Relaxed structures from a DFT study of these cases:
- MoO2Cl2 adsorbed on a full inhibitor layer of trichloro(propyl)silane (bound by Si(nPr)Cl3 → SiC3H7Cl2* + Cl*; 1.7 per nm²) on bare TiN(100)
- the reaction [C3H7Cl2Si]* + MoO2Cl2 → Cl* + [C3H7Cl2Si]MoO2Cl* at a full inhibitor layer of trichloro(propyl)silane (bound by Si(nPr)Cl3 → SiC3H7Cl2* + Cl*; 1.7 per nm²) on bare TiN(100)
- MoO2Cl2 adsorbed on a full inhibitor layer of trichloro(propyl)silane (bound by Si(nPr)Cl3 → SiC3H7Cl2* + Cl*; 1.7 per nm²), less one molecule per cell, on bare TiN(100)
- the reaction MoO2Cl2 → MoO2Cl* + Cl* at a full inhibitor layer of trichloro(propyl)silane (bound by Si(nPr)Cl3 → SiC3H7Cl2* + Cl*; 1.7 per nm²), less one molecule per cell, on bare TiN(100)

They can include metastable forms and reference structures, such as a clean host or a free molecule. Learned potentials proposed many of the starting structures, and made any amorphous part.

A slab (C9Cl11H21MoN80O2Si3Ti80), relaxed in r2SCAN+rVV10 with the first 80 atoms held:
207
Lattice="13.3585 0 0 0 13.3585 0 0 0 27.5" pbc="T T F"
N 0 0 6
N 6.679 0 6
Ti 4.676 0.668 6
Ti 11.355 0.668 6
N 2.672 1.336 6
N 9.351 1.336 6
Ti 0.668 2.004 6
Ti 7.347 2.004 6
N 5.343 2.672 6
N 12.023 2.672 6
Ti 3.34 3.34 6
Ti 10.019 3.34 6
N 1.336 4.008 6
N 8.015 4.008 6
Ti 6.011 4.676 6
Ti 12.691 4.676 6
N 4.008 5.343 6
N 10.687 5.343 6
Ti 2.004 6.011 6
Ti 8.683 6.011 6
N 0 6.679 6
N 6.679 6.679 6
Ti 4.676 7.347 6
Ti 11.355 7.347 6
N 2.672 8.015 6
N 9.351 8.015 6
Ti 0.668 8.683 6
Ti 7.347 8.683 6
N 5.343 9.351 6
N 12.023 9.351 6
Ti 3.34 10.019 6
Ti 10.019 10.019 6
N 1.336 10.687 6
N 8.015 10.687 6
Ti 6.011 11.355 6
Ti 12.691 11.355 6
N 4.008 12.023 6
N 10.687 12.023 6
Ti 2.004 12.691 6
Ti 8.683 12.691 6
Ti 0 0 8.112
Ti 6.679 0 8.112
N 4.676 0.668 8.112
N 11.355 0.668 8.112
Ti 2.672 1.336 8.112
Ti 9.351 1.336 8.112
N 0.668 2.004 8.112
N 7.347 2.004 8.112
Ti 5.343 2.672 8.112
Ti 12.023 2.672 8.112
N 3.34 3.34 8.112
N 10.019 3.34 8.112
Ti 1.336 4.008 8.112
Ti 8.015 4.008 8.112
N 6.011 4.676 8.112
N 12.691 4.676 8.112
Ti 4.008 5.343 8.112
Ti 10.687 5.343 8.112
N 2.004 6.011 8.112
N 8.683 6.011 8.112
Ti 0 6.679 8.112
Ti 6.679 6.679 8.112
N 4.676 7.347 8.112
N 11.355 7.347 8.112
Ti 2.672 8.015 8.112
Ti 9.351 8.015 8.112
N 0.668 8.683 8.112
N 7.347 8.683 8.112
Ti 5.343 9.351 8.112
Ti 12.023 9.351 8.112
N 3.34 10.019 8.112
N 10.019 10.019 8.112
Ti 1.336 10.687 8.112
Ti 8.015 10.687 8.112
N 6.011 11.355 8.112
N 12.691 11.355 8.112
Ti 4.008 12.023 8.112
Ti 10.687 12.023 8.112
N 2.004 12.691 8.112
N 8.683 12.691 8.112
N 6.679 0 10.244
Ti 4.662 0.696 10.224
Ti 11.34 0.655 10.233
N 2.67 1.336 10.244
Ti 0.684 2.001 10.226
Ti 7.351 2.021 10.237
N 5.35 2.677 10.23
N 12.021 2.669 10.244
Ti 3.362 3.333 10.225
Ti 10.007 3.345 10.233
N 1.335 4.015 10.241
Ti 12.663 4.685 10.219
Ti 2.027 6.027 10.238
Ti 8.686 5.988 10.235
N 0.004 6.68 10.25
Ti 11.357 7.356 10.22
N 2.671 8.013 10.236
N 9.348 8.016 10.248
Ti 0.664 8.696 10.24
Ti 7.335 8.683 10.234
Ti 3.333 9.987 10.228
Ti 10.037 10.033 10.232
Ti 6.017 11.336 10.231
Ti 12.682 11.333 10.229
N 4.008 12.021 10.242
N 10.693 12.022 10.221
Ti 2.001 12.689 10.232
Ti 8.704 12.682 10.218
N 9.349 1.336 10.252
N 8.01 4.007 10.258
Ti 6.01 4.681 10.251
N 4.014 5.344 10.262
N 10.682 5.346 10.261
N 6.684 6.678 10.272
Ti 4.682 7.347 10.255
N 5.341 9.347 10.254
N 12.025 9.348 10.268
N 1.337 10.688 10.252
N 8.021 10.683 10.253
N 13.355 13.354 10.25
Ti 0.004 0.011 12.25
Ti 12.019 2.675 12.236
Ti 1.331 4.011 12.23
Ti 9.353 8.019 12.248
Ti 4.008 12.034 12.233
Ti 6.673 13.354 12.233
N 4.678 0.653 12.343
N 11.368 0.674 12.343
Ti 2.656 1.333 12.317
Ti 9.343 1.325 12.318
N 7.341 1.983 12.342
Ti 5.353 2.645 12.336
N 3.322 3.344 12.275
N 10.026 3.327 12.338
Ti 8.014 4.006 12.342
N 6.012 4.679 12.335
N 12.7 4.671 12.345
Ti 4.01 5.344 12.335
N 8.694 6.011 12.301
Ti 13.353 6.675 12.25
N 11.355 7.345 12.284
Ti 2.671 7.995 12.347
N 0.662 8.676 12.335
N 7.357 8.707 12.321
Ti 5.352 9.366 12.323
N 3.346 10.037 12.269
N 10.017 10.01 12.301
Ti 1.33 10.7 12.318
Ti 8.007 10.694 12.317
Ti 10.719 12.012 12.32
N 8.668 12.69 12.273
N 0.653 2.011 12.356
Ti 10.681 5.341 12.405
N 1.993 6.004 12.368
Ti 6.694 6.686 12.409
N 4.683 7.341 12.362
N 6.009 11.37 12.354
N 12.699 11.358 12.355
N 2.004 12.699 12.354
Ti 12.023 9.338 12.49
Cl 10.685 5.489 14.788
Cl 7.061 6.916 14.801
Cl 11.863 9.193 14.786
Si 10.076 12.182 14.843
H 12.352 0.491 14.934
Cl 9.237 0.865 14.911
Cl 2.735 1.685 14.879
Si 4.66 2.837 14.88
Cl 7.829 3.776 14.871
Si 2.913 8.752 14.852
Cl 4.933 9.574 14.942
Cl 1.751 10.619 14.917
Cl 3.915 4.901 14.964
H 0.665 6.932 14.983
Cl 8.272 10.937 14.952
H 5.448 0.111 15.169
H 13.347 12.57 15.662
C 12.798 0.133 15.873
C 0.677 6.615 16.036
H 1.293 5.714 16.1
H 0.155 0.889 16.199
C 5.521 0.024 16.263
H 13.01 6.362 16.302
H 7.035 1.53 16.488
H 6.186 12.544 16.473
Mo 8.508 5.404 16.566
C 2.669 8.128 16.605
C 10.76 12.106 16.591
H 4.523 13.125 16.626
C 5.143 2.539 16.674
H 3.344 7.272 16.725
H 11.276 11.143 16.671
H 0.571 8.603 16.835
C 6.042 1.313 16.888
C 1.221 7.728 16.922
C 11.716 13.26 16.925
H 5.646 3.443 17.029
H 11.145 0.823 17.061
H 4.215 2.447 17.248
Cl 9.347 7.436 17.184
H 3.02 8.902 17.295
H 9.925 12.08 17.299
O 9.519 4.327 17.365
O 7.07 5.312 17.432
H 12.195 13.051 17.886
H 6.174 1.165 17.963
H 1.167 7.407 17.967

A slab (C6Cl8H14MoN80O2Si2Ti80), relaxed in r2SCAN+rVV10 with the first 80 atoms held:
193
Lattice="13.3585 0 0 0 13.3585 0 0 0 25" pbc="T T F"
N 0 0 6
N 6.679 0 6
Ti 4.676 0.668 6
Ti 11.355 0.668 6
N 2.672 1.336 6
N 9.351 1.336 6
Ti 0.668 2.004 6
Ti 7.347 2.004 6
N 5.343 2.672 6
N 12.023 2.672 6
Ti 3.34 3.34 6
Ti 10.019 3.34 6
N 1.336 4.008 6
N 8.015 4.008 6
Ti 6.011 4.676 6
Ti 12.691 4.676 6
N 4.008 5.343 6
N 10.687 5.343 6
Ti 2.004 6.011 6
Ti 8.683 6.011 6
N 0 6.679 6
N 6.679 6.679 6
Ti 4.676 7.347 6
Ti 11.355 7.347 6
N 2.672 8.015 6
N 9.351 8.015 6
Ti 0.668 8.683 6
Ti 7.347 8.683 6
N 5.343 9.351 6
N 12.023 9.351 6
Ti 3.34 10.019 6
Ti 10.019 10.019 6
N 1.336 10.687 6
N 8.015 10.687 6
Ti 6.011 11.355 6
Ti 12.691 11.355 6
N 4.008 12.023 6
N 10.687 12.023 6
Ti 2.004 12.691 6
Ti 8.683 12.691 6
Ti 0 0 8.112
Ti 6.679 0 8.112
N 4.676 0.668 8.112
N 11.355 0.668 8.112
Ti 2.672 1.336 8.112
Ti 9.351 1.336 8.112
N 0.668 2.004 8.112
N 7.347 2.004 8.112
Ti 5.343 2.672 8.112
Ti 12.023 2.672 8.112
N 3.34 3.34 8.112
N 10.019 3.34 8.112
Ti 1.336 4.008 8.112
Ti 8.015 4.008 8.112
N 6.011 4.676 8.112
N 12.691 4.676 8.112
Ti 4.008 5.343 8.112
Ti 10.687 5.343 8.112
N 2.004 6.011 8.112
N 8.683 6.011 8.112
Ti 0 6.679 8.112
Ti 6.679 6.679 8.112
N 4.676 7.347 8.112
N 11.355 7.347 8.112
Ti 2.672 8.015 8.112
Ti 9.351 8.015 8.112
N 0.668 8.683 8.112
N 7.347 8.683 8.112
Ti 5.343 9.351 8.112
Ti 12.023 9.351 8.112
N 3.34 10.019 8.112
N 10.019 10.019 8.112
Ti 1.336 10.687 8.112
Ti 8.015 10.687 8.112
N 6.011 11.355 8.112
N 12.691 11.355 8.112
Ti 4.008 12.023 8.112
Ti 10.687 12.023 8.112
N 2.004 12.691 8.112
N 8.683 12.691 8.112
N 6.677 -0.001 10.25
Ti 4.645 0.677 10.216
Ti 11.335 0.66 10.227
N 9.346 1.331 10.245
Ti 0.697 1.993 10.216
Ti 7.353 2.024 10.237
N 5.346 2.665 10.222
N 12.024 2.665 10.238
Ti 3.351 3.323 10.223
Ti 10 3.327 10.228
N 1.338 4.011 10.244
N 8.009 4.007 10.249
Ti 6 4.657 10.224
Ti 12.68 4.67 10.22
N 10.687 5.346 10.238
Ti 2.022 6.019 10.229
Ti 8.683 5.986 10.227
N 0.004 6.682 10.245
N 6.677 6.68 10.244
Ti 4.661 7.37 10.234
Ti 11.365 7.377 10.211
N 9.349 8.016 10.242
Ti 0.679 8.705 10.22
Ti 7.346 8.706 10.224
Ti 10.039 10.038 10.222
Ti 5.983 11.337 10.223
Ti 12.686 11.328 10.226
N 10.696 12.024 10.225
Ti 2.031 12.674 10.222
Ti 8.703 12.681 10.223
N 2.669 1.331 10.268
N 4.01 5.344 10.257
N 2.667 8.017 10.275
N 5.344 9.347 10.269
N 12.026 9.351 10.27
N 1.331 10.693 10.253
N 8.015 10.692 10.257
N 4.013 12.025 10.252
N 0.003 13.351 10.255
Ti 3.336 10.017 10.37
Ti 6.694 0.005 12.232
Ti 13.357 0.017 12.247
Ti 12.015 2.675 12.227
Ti 1.331 4.001 12.235
Ti 10.681 5.337 12.23
Ti 6.697 6.671 12.233
Ti 13.344 6.665 12.234
Ti 9.358 8.012 12.231
N 4.686 0.674 12.341
N 11.371 0.679 12.336
Ti 9.344 1.343 12.318
N 0.644 2.012 12.325
N 7.349 1.992 12.341
Ti 5.35 2.65 12.321
N 3.333 3.346 12.295
Ti 8.017 4.013 12.326
N 6.018 4.689 12.281
Ti 4.015 5.341 12.313
N 1.992 5.979 12.336
N 4.682 7.33 12.335
N 11.347 7.321 12.312
N 0.648 8.671 12.297
N 7.376 8.672 12.342
N 3.361 10.012 12.336
N 10.014 10.012 12.306
Ti 8.027 10.696 12.311
N 6.033 11.367 12.317
N 12.672 11.366 12.339
Ti 10.71 12.024 12.327
N 1.99 12.72 12.289
N 8.673 12.7 12.282
N 10.025 3.343 12.372
N 12.686 4.674 12.38
N 8.69 6.019 12.366
Ti 2.647 7.98 12.449
Ti 5.399 9.315 12.424
Ti 2.656 1.354 12.476
Ti 12.004 9.333 12.485
Ti 1.29 10.685 12.497
Ti 4.039 12.076 12.527
Mo 3.156 10.201 14.328
O 1.399 10.74 14.414
O 3.977 11.889 14.391
Cl 2.551 1.519 14.782
Si 5.545 3.281 14.832
Cl 11.887 9.153 14.788
Si 10.069 12.25 14.847
H 12.513 0.316 14.948
Cl 9.333 0.991 14.91
Cl 7.613 4.107 14.934
Cl 2.432 7.889 14.873
Cl 5.428 9.237 14.866
Cl 4.366 5.111 14.977
Cl 8.217 11.098 14.959
H 5.254 0.525 15.457
H 13.317 12.244 15.628
C 12.91 13.228 15.875
H 6.844 0.872 16.128
H 0.374 0.505 16.199
C 5.771 0.946 16.327
C 5.38 2.424 16.487
C 10.722 12.113 16.599
H 11.119 11.096 16.68
H 4.33 2.502 16.783
C 11.812 13.14 16.93
H 11.356 0.766 17.067
H 5.98 2.917 17.258
H 9.882 12.188 17.298
H 5.712 12.424 17.401
C 5.414 0.106 17.546
H 4.336 0.127 17.719
H 12.263 12.875 17.891
H 5.908 0.481 18.446

A slab (C6Cl8H14MoN80O2Si2Ti80), relaxed in r2SCAN+rVV10 with the first 80 atoms held:
193
Lattice="13.3585 0 0 0 13.3585 0 0 0 25" pbc="T T F"
N 0 0 6
N 6.679 0 6
Ti 4.676 0.668 6
Ti 11.355 0.668 6
N 2.672 1.336 6
N 9.351 1.336 6
Ti 0.668 2.004 6
Ti 7.347 2.004 6
N 5.343 2.672 6
N 12.023 2.672 6
Ti 3.34 3.34 6
Ti 10.019 3.34 6
N 1.336 4.008 6
N 8.015 4.008 6
Ti 6.011 4.676 6
Ti 12.691 4.676 6
N 4.008 5.343 6
N 10.687 5.343 6
Ti 2.004 6.011 6
Ti 8.683 6.011 6
N 0 6.679 6
N 6.679 6.679 6
Ti 4.676 7.347 6
Ti 11.355 7.347 6
N 2.672 8.015 6
N 9.351 8.015 6
Ti 0.668 8.683 6
Ti 7.347 8.683 6
N 5.343 9.351 6
N 12.023 9.351 6
Ti 3.34 10.019 6
Ti 10.019 10.019 6
N 1.336 10.687 6
N 8.015 10.687 6
Ti 6.011 11.355 6
Ti 12.691 11.355 6
N 4.008 12.023 6
N 10.687 12.023 6
Ti 2.004 12.691 6
Ti 8.683 12.691 6
Ti 0 0 8.112
Ti 6.679 0 8.112
N 4.676 0.668 8.112
N 11.355 0.668 8.112
Ti 2.672 1.336 8.112
Ti 9.351 1.336 8.112
N 0.668 2.004 8.112
N 7.347 2.004 8.112
Ti 5.343 2.672 8.112
Ti 12.023 2.672 8.112
N 3.34 3.34 8.112
N 10.019 3.34 8.112
Ti 1.336 4.008 8.112
Ti 8.015 4.008 8.112
N 6.011 4.676 8.112
N 12.691 4.676 8.112
Ti 4.008 5.343 8.112
Ti 10.687 5.343 8.112
N 2.004 6.011 8.112
N 8.683 6.011 8.112
Ti 0 6.679 8.112
Ti 6.679 6.679 8.112
N 4.676 7.347 8.112
N 11.355 7.347 8.112
Ti 2.672 8.015 8.112
Ti 9.351 8.015 8.112
N 0.668 8.683 8.112
N 7.347 8.683 8.112
Ti 5.343 9.351 8.112
Ti 12.023 9.351 8.112
N 3.34 10.019 8.112
N 10.019 10.019 8.112
Ti 1.336 10.687 8.112
Ti 8.015 10.687 8.112
N 6.011 11.355 8.112
N 12.691 11.355 8.112
Ti 4.008 12.023 8.112
Ti 10.687 12.023 8.112
N 2.004 12.691 8.112
N 8.683 12.691 8.112
N 6.677 -0.001 10.249
Ti 4.645 0.676 10.216
Ti 11.335 0.659 10.227
N 9.346 1.331 10.245
Ti 0.697 1.993 10.216
Ti 7.352 2.024 10.237
N 5.346 2.665 10.222
N 12.024 2.665 10.238
Ti 3.351 3.323 10.223
Ti 10 3.327 10.228
N 1.338 4.011 10.243
N 8.009 4.007 10.249
Ti 6 4.657 10.224
Ti 12.68 4.67 10.22
N 10.687 5.346 10.238
Ti 2.022 6.019 10.229
Ti 8.683 5.986 10.227
N 0.004 6.682 10.244
N 6.677 6.68 10.243
Ti 4.661 7.37 10.233
Ti 11.365 7.377 10.211
N 9.349 8.016 10.242
Ti 0.679 8.704 10.22
Ti 7.346 8.706 10.224
Ti 10.039 10.038 10.222
Ti 5.982 11.338 10.223
Ti 12.686 11.328 10.227
N 10.696 12.024 10.225
Ti 2.031 12.674 10.222
Ti 8.703 12.681 10.223
N 2.669 1.332 10.268
N 4.011 5.344 10.257
N 2.668 8.017 10.274
N 5.344 9.347 10.269
N 12.027 9.351 10.27
N 1.331 10.693 10.252
N 8.015 10.692 10.257
N 4.013 12.026 10.251
N 0.003 13.351 10.255
Ti 3.336 10.018 10.365
Ti 6.693 0.005 12.232
Ti 13.357 0.017 12.247
Ti 12.015 2.676 12.227
Ti 1.331 4 12.235
Ti 10.681 5.337 12.23
Ti 6.697 6.671 12.232
Ti 13.344 6.665 12.233
Ti 9.358 8.012 12.231
N 4.686 0.674 12.341
N 11.371 0.679 12.336
Ti 9.345 1.343 12.318
N 0.644 2.012 12.325
N 7.349 1.992 12.342
Ti 5.351 2.65 12.322
N 3.333 3.346 12.295
Ti 8.017 4.013 12.326
N 6.018 4.689 12.281
Ti 4.015 5.342 12.313
N 1.992 5.978 12.335
N 4.682 7.33 12.334
N 11.347 7.321 12.312
N 0.648 8.671 12.296
N 7.376 8.672 12.342
N 3.362 10.013 12.334
N 10.014 10.012 12.306
Ti 8.026 10.695 12.311
N 6.033 11.367 12.318
N 12.672 11.365 12.339
Ti 10.71 12.024 12.327
N 1.99 12.72 12.29
N 8.673 12.7 12.282
N 10.025 3.343 12.372
N 12.687 4.674 12.38
N 8.69 6.02 12.365
Ti 2.648 7.983 12.45
Ti 5.398 9.316 12.423
Ti 2.656 1.354 12.476
Ti 12.005 9.333 12.485
Ti 1.292 10.685 12.498
Ti 4.039 12.077 12.532
Mo 3.152 10.198 14.329
O 1.397 10.74 14.415
O 3.975 11.888 14.392
Cl 2.554 1.524 14.783
Si 5.543 3.282 14.833
Cl 11.885 9.152 14.787
Si 10.069 12.25 14.846
H 12.514 0.312 14.943
Cl 9.337 0.993 14.909
Cl 7.612 4.107 14.932
Cl 2.43 7.887 14.873
Cl 5.428 9.238 14.865
Cl 4.365 5.112 14.976
Cl 8.217 11.1 14.96
H 5.217 0.516 15.51
H 13.316 12.241 15.625
C 12.911 13.226 15.87
H 6.841 0.885 16.079
H 0.376 0.502 16.192
C 5.781 0.957 16.34
C 5.388 2.434 16.494
C 10.723 12.114 16.598
H 11.12 11.097 16.679
H 4.341 2.514 16.802
C 11.815 13.14 16.927
H 11.36 0.766 17.065
H 5.997 2.934 17.253
H 9.884 12.191 17.297
H 5.798 12.456 17.453
C 5.508 0.141 17.596
H 4.444 0.164 17.843
H 12.266 12.874 17.888
H 6.061 0.534 18.453

A slab (C6Cl8H14MoN80O2Si2Ti80), relaxed in r2SCAN+rVV10 with the first 80 atoms held:
193
Lattice="13.3585 0 0 0 13.3585 0 0 0 25" pbc="T T F"
N 0 0 6
N 6.679 0 6
Ti 4.676 0.668 6
Ti 11.355 0.668 6
N 2.672 1.336 6
N 9.351 1.336 6
Ti 0.668 2.004 6
Ti 7.347 2.004 6
N 5.343 2.672 6
N 12.023 2.672 6
Ti 3.34 3.34 6
Ti 10.019 3.34 6
N 1.336 4.008 6
N 8.015 4.008 6
Ti 6.011 4.676 6
Ti 12.691 4.676 6
N 4.008 5.343 6
N 10.687 5.343 6
Ti 2.004 6.011 6
Ti 8.683 6.011 6
N 0 6.679 6
N 6.679 6.679 6
Ti 4.676 7.347 6
Ti 11.355 7.347 6
N 2.672 8.015 6
N 9.351 8.015 6
Ti 0.668 8.683 6
Ti 7.347 8.683 6
N 5.343 9.351 6
N 12.023 9.351 6
Ti 3.34 10.019 6
Ti 10.019 10.019 6
N 1.336 10.687 6
N 8.015 10.687 6
Ti 6.011 11.355 6
Ti 12.691 11.355 6
N 4.008 12.023 6
N 10.687 12.023 6
Ti 2.004 12.691 6
Ti 8.683 12.691 6
Ti 0 0 8.112
Ti 6.679 0 8.112
N 4.676 0.668 8.112
N 11.355 0.668 8.112
Ti 2.672 1.336 8.112
Ti 9.351 1.336 8.112
N 0.668 2.004 8.112
N 7.347 2.004 8.112
Ti 5.343 2.672 8.112
Ti 12.023 2.672 8.112
N 3.34 3.34 8.112
N 10.019 3.34 8.112
Ti 1.336 4.008 8.112
Ti 8.015 4.008 8.112
N 6.011 4.676 8.112
N 12.691 4.676 8.112
Ti 4.008 5.343 8.112
Ti 10.687 5.343 8.112
N 2.004 6.011 8.112
N 8.683 6.011 8.112
Ti 0 6.679 8.112
Ti 6.679 6.679 8.112
N 4.676 7.347 8.112
N 11.355 7.347 8.112
Ti 2.672 8.015 8.112
Ti 9.351 8.015 8.112
N 0.668 8.683 8.112
N 7.347 8.683 8.112
Ti 5.343 9.351 8.112
Ti 12.023 9.351 8.112
N 3.34 10.019 8.112
N 10.019 10.019 8.112
Ti 1.336 10.687 8.112
Ti 8.015 10.687 8.112
N 6.011 11.355 8.112
N 12.691 11.355 8.112
Ti 4.008 12.023 8.112
Ti 10.687 12.023 8.112
N 2.004 12.691 8.112
N 8.683 12.691 8.112
N 6.68 -0.001 10.241
Ti 4.658 0.687 10.212
Ti 11.351 0.678 10.242
N 9.35 1.331 10.249
Ti 0.68 2.03 10.231
Ti 7.353 2.009 10.228
N 5.342 2.668 10.229
Ti 3.34 3.324 10.24
Ti 10.018 3.322 10.241
N 8.015 4.008 10.245
Ti 6.006 4.648 10.216
N 10.688 5.348 10.244
Ti 1.99 5.988 10.222
Ti 8.682 6.021 10.217
N 6.678 6.68 10.233
Ti 4.677 7.34 10.225
Ti 11.357 7.38 10.231
N 2.666 8.009 10.243
Ti 0.638 8.654 10.215
Ti 7.373 8.698 10.221
N 5.348 9.348 10.237
Ti 3.34 10.024 10.219
Ti 10.025 10.004 10.244
N 1.329 10.684 10.244
Ti 6.017 11.349 10.225
Ti 12.661 11.332 10.217
N 4.008 12.026 10.234
N 10.689 12.02 10.233
Ti 2.009 12.715 10.212
Ti 8.714 12.679 10.224
N 13.357 0.002 10.254
N 2.669 1.336 10.269
N 12.025 2.677 10.276
N 1.34 4.007 10.265
Ti 12.704 4.688 10.312
N 4.007 5.339 10.256
N 13.353 6.682 10.253
N 9.351 8.017 10.269
N 12.02 9.355 10.274
N 8.023 10.69 10.251
Ti 10.585 5.375 12.221
Ti 6.697 6.691 12.228
Ti 2.68 8.024 12.224
Ti 5.332 9.351 12.229
Ti 1.334 10.685 12.228
Ti 4.005 12.02 12.231
Ti 0.012 13.349 12.245
Ti 6.68 13.353 12.229
N 4.694 0.649 12.323
N 11.36 0.666 12.346
Ti 9.332 1.34 12.319
N 0.677 1.977 12.321
N 7.342 1.989 12.334
Ti 5.341 2.642 12.341
N 3.385 3.315 12.31
N 9.996 3.349 12.35
Ti 7.991 3.992 12.312
N 6.018 4.692 12.27
Ti 4.05 5.369 12.314
N 2.045 6.041 12.289
N 8.654 6.004 12.298
N 11.341 7.354 12.306
N 0.688 8.685 12.312
N 7.329 8.693 12.337
N 10.015 10.009 12.337
Ti 7.992 10.685 12.318
N 12.701 11.375 12.318
Ti 10.699 12.03 12.334
N 1.997 12.664 12.316
N 8.662 12.692 12.27
Ti 12.011 2.654 12.394
N 12.618 4.708 12.371
N 4.679 7.364 12.357
N 3.336 10.019 12.379
N 5.999 11.358 12.361
Ti 2.685 1.299 12.478
Ti 1.396 3.98 12.479
Ti 0.003 6.697 12.537
Ti 9.334 8.032 12.51
Ti 12.025 9.363 12.497
Mo 13.282 4.645 14.338
O 13.323 6.506 14.415
O 1.596 4.055 14.47
Cl 2.735 1.083 14.79
Cl 9.238 7.715 14.776
Cl 12.232 9.493 14.777
Si 9.963 12.224 14.845
Cl 9.129 0.915 14.903
Cl 11.833 2.866 14.943
Si 5.556 3.393 14.85
Cl 7.645 4.121 14.921
Cl 4.465 5.297 14.92
Cl 8.109 11.059 14.934
H 12.599 13.273 14.962
H 13.305 11.975 15.93
H 5.649 0.718 15.977
C 12.905 12.989 15.981
H 0.347 0.311 16.27
C 5.297 2.76 16.59
C 10.583 12.095 16.611
H 4.21 2.699 16.715
H 10.916 11.06 16.738
C 5.93 1.382 16.804
H 7.019 1.471 16.771
H 11.327 0.737 16.937
C 11.718 13.075 16.935
H 5.67 3.487 17.319
H 9.734 12.247 17.287
H 12.068 12.881 17.954
H 4.419 0.608 18.145
C 5.501 0.748 18.121
H 5.972 13.132 18.264
H 5.775 1.382 18.967
